Relaxed point defects in Y2P9Zr6 (P-31m)

Each is one defect in a periodic cell, named by the atoms that it adds and removes. Nearby atoms may have rearranged, and its site needn't be the most stable one. Unless it was free, the lattice is the bulk crystal's, which may come from another functional.

One interstitial He atom (HeP9Y2Zr6), relaxed in r2SCAN with the lattice free:
18
Lattice="0 0.0001 -9.5559 -3.2716 -5.6662 -9.5559 -3.2716 5.6663 -9.5558" pbc="T T T"
Zr -4.563 -0.002 -22.256
Y -3.453 -1.89 -19.006
Y -3.453 1.887 -19.006
P -4.541 -0.002 -17.26
Zr -2.372 -3.796 -15.756
Zr -2.343 -0.002 -15.756
Zr -2.372 3.793 -15.756
P -3.453 -1.89 -14.228
P -3.453 1.887 -14.228
Zr -1.262 -1.874 -12.7
Zr -1.262 1.87 -12.7
P -2.361 -3.777 -11.195
P -2.365 -0.002 -11.196
P -2.361 3.773 -11.195
He -0.182 -0.002 -9.45
P -1.273 -1.893 -7.705
P -1.273 1.889 -7.705
P -0.182 -0.002 -4.672
